Relaxed surfaces of PNOF6 (R3)

Miller indices refer to the conventional cell with roughly a = 6.9 Å, c = 7.7 Å. A slab's termination, or an adsorbate's site, needn't be the most stable one. Unless it was free, the lattice is the bulk crystal's, which may come from another functional.

A (01-12) slab (24 F, 4 N, 4 O and 4 P atoms), relaxed in r2SCAN+rVV10 with the first 16 atoms held:
36
Lattice="4.6941 0 0 0 6.7537 0 0 0 26.391" pbc="T T F"
F 3.202 1.262 11.002
N 1.429 3.377 11.176
F 2.767 5.794 11.293
P 4.035 0 11.563
F 0.611 0.965 11.84
O 2.021 3.377 12.06
F 0.183 5.491 12.127
F 3.488 0.297 13.058
F 4.418 3.075 13.333
F 3.037 4.639 14.258
N 1.264 0 14.432
F 2.603 2.417 14.55
P 3.87 3.377 14.819
F 0.447 4.342 15.097
O 1.857 0 15.316
F 0.019 2.114 15.384
F 0.439 3.094 6.884
F 3.631 4.632 7.67
F 3.239 2.362 7.923
P 4.428 3.377 8.275
N 1.312 6.699 8.283
O 2.316 0.016 8.646
F 0.974 4.379 8.699
F 0.586 2.14 8.958
F 3.763 3.655 9.732
F 4.579 6.442 10.071
F 3.335 3.669 16.32
F 4.198 6.421 16.733
F 2.777 1.25 17.573
N 0.889 3.925 17.648
F 2.244 5.786 17.704
P 3.519 6.705 18.178
O 1.161 3.193 18.383
F 0.09 0.825 18.606
F 4.245 5.328 18.748
F 2.843 0.156 19.594

A (3-2-12) slab (36 F, 6 N, 6 O and 6 P atoms), relaxed in r2SCAN+rVV10 with the first 22 atoms held:
54
Lattice="6.521 0 0 0.2369 8.2214 0 0 0 26.1291" pbc="T T F"
F 4.534 0.181 10.732
F 2.267 2.43 10.671
F 4.306 3 11.542
F 0.046 0.743 11.607
F 2.58 4.494 11.594
N 2.531 7.246 11.869
P 2.785 2.976 12.098
O 3.384 6.883 12.392
F 2.998 1.452 12.601
F 5.528 5.204 12.597
F 1.273 2.955 12.658
F 3.307 3.518 13.532
F 1.046 5.774 13.467
F 5.841 7.269 13.519
N 5.554 1.798 13.794
P 6.046 5.75 14.023
O 6.407 1.435 14.317
F 6.259 4.226 14.527
F 2.267 7.978 14.522
F 4.534 5.729 14.583
F 4.07 0.327 15.393
F 6.567 6.292 15.458
F 3.18 4.748 6.774
F 3.147 6.917 7.515
F 4.867 5.496 8.127
P 3.232 5.473 8.187
F 1.64 5.368 8.345
O 3.34 1.242 8.408
N 2.468 1.856 8.506
F 5.797 7.945 8.737
F 3.387 3.982 8.916
F 1.076 0.269 9.618
F 5.85 1.764 9.683
F 3.323 6.162 9.66
O 6.536 4.226 10.041
P 6.05 0.232 10.157
N 5.628 4.772 10.199
F 6.539 6.92 10.643
F 2.341 1.815 15.444
N 2.182 4.12 15.679
P 2.548 0.288 15.957
O 3.005 4.434 16.283
F 1.037 0.298 16.521
F 5.262 2.671 16.541
F 2.99 6.999 16.466
F 3.092 0.826 17.38
F 0.745 3.312 17.409
F 5.507 4.796 17.395
N 5.635 8.205 17.462
P 5.727 3.311 17.963
O 5.627 7.402 18.177
F 5.975 1.759 18.529
F 4.215 3.249 18.471
F 6.233 3.861 19.36

A (10-10) slab (36 F, 6 N, 6 O and 6 P atoms), relaxed in r2SCAN+rVV10 with the first 24 atoms held:
54
Lattice="6.7537 0 0 0 7.8402 0 0 0 25.9574" pbc="T T F"
F 1.263 1.677 10.442
F 3.079 4.291 10.719
F 5.788 1.677 10.957
F 4.337 6.158 11.103
F 0.302 3.545 11.339
F 2.115 6.158 11.626
O 3.377 0.71 12.006
N 3.377 1.774 12.006
P 3.377 5.229 12.006
F 4.64 4.291 12.391
F 6.456 6.904 12.669
F 2.411 4.291 12.907
F 0.96 0.932 13.052
F 3.679 6.158 13.289
F 5.492 0.932 13.576
P 0 0.002 13.955
O 0 3.323 13.955
N 0 4.388 13.955
F 1.263 6.904 14.341
F 3.079 1.677 14.619
F 5.788 6.904 14.856
F 4.337 3.545 15.002
F 0.302 0.932 15.238
F 2.115 3.545 15.525
F 4.312 0.531 6.791
F 3.419 6.243 6.943
F 2.091 0.255 7.251
P 3.464 7.595 7.872
O 3.181 3.611 8.018
N 3.686 4.443 8.467
F 4.819 7.003 8.557
F 6.45 1.709 8.781
F 3.503 0.995 8.899
F 2.589 6.726 9.006
F 0.948 3.577 9.156
N 0.362 7.155 9.408
F 5.484 3.578 9.685
P 6.75 2.628 10.057
O 0.09 6.499 10.208
N 3.584 6.949 15.574
P 3.376 2.617 15.908
F 4.621 1.639 16.289
O 3.618 6.144 16.276
F 6.326 4.76 16.487
F 2.399 1.645 16.801
F 1.258 6.175 17.078
F 3.675 3.506 17.187
N 0.194 2.261 17.315
F 5.849 6.718 17.612
P 0.065 5.456 17.897
F 1.044 4.14 18.134
O 6.741 1.632 18.161
F 5.647 4.685 18.655
F 0.59 6.099 19.246

A (12-32) slab (36 F, 6 N, 6 O and 6 P atoms), relaxed in r2SCAN+rVV10 with the first 23 atoms held:
54
Lattice="6.521 0 0 -0.2369 8.2214 0 0 0 26.471" pbc="T T F"
F 4.534 0.315 10.56
O -0.114 4.113 10.638
F 2.343 5.304 10.671
F 6.022 7.958 11.949
N 2.294 0.976 12.041
F 4.07 4.733 12.053
F 2.03 3.718 12.283
P 2.549 5.245 12.27
F 3.07 6.779 12.264
F 1.036 5.763 12.486
O 3.147 1.339 12.564
F 5.604 2.53 12.597
F 2.762 5.184 13.874
F 0.809 1.959 13.979
N 5.317 6.423 13.967
F 5.291 0.944 14.208
P 5.809 2.471 14.195
F 6.33 4.005 14.19
F 4.297 2.989 14.411
O 6.17 6.786 14.489
F 2.106 7.977 14.522
F 6.022 2.41 15.8
F 3.833 7.406 15.904
F 2.904 3.061 6.844
F 2.393 1.321 8.253
F 4.469 2.332 8.341
P 2.939 2.815 8.406
F 1.453 3.423 8.557
F 3.555 4.386 8.606
N 2.391 6.255 8.586
O 3.134 7.029 8.569
F 5.647 8.115 8.754
F 2.984 2.639 10.028
F 0.845 7.555 10.15
F 5.33 6.497 10.321
P 5.823 8.037 10.33
F 0.064 1.359 10.372
N 5.566 3.471 10.485
N 1.772 4.055 16.02
F 3.063 1.24 16.097
F 1.778 6.414 16.147
P 2.308 7.945 16.126
F 1.015 0.237 16.329
O 2.739 3.719 16.328
F 5.69 5.284 16.665
N 5.42 7.913 17.622
F 2.528 7.9 17.709
F 4.85 3.659 18.03
F 0.605 4.093 17.981
O 5.488 0.498 18.314
P 5.757 4.953 18.254
F 4.443 5.884 18.475
F 0.167 6.304 18.458
F 5.873 4.656 19.801
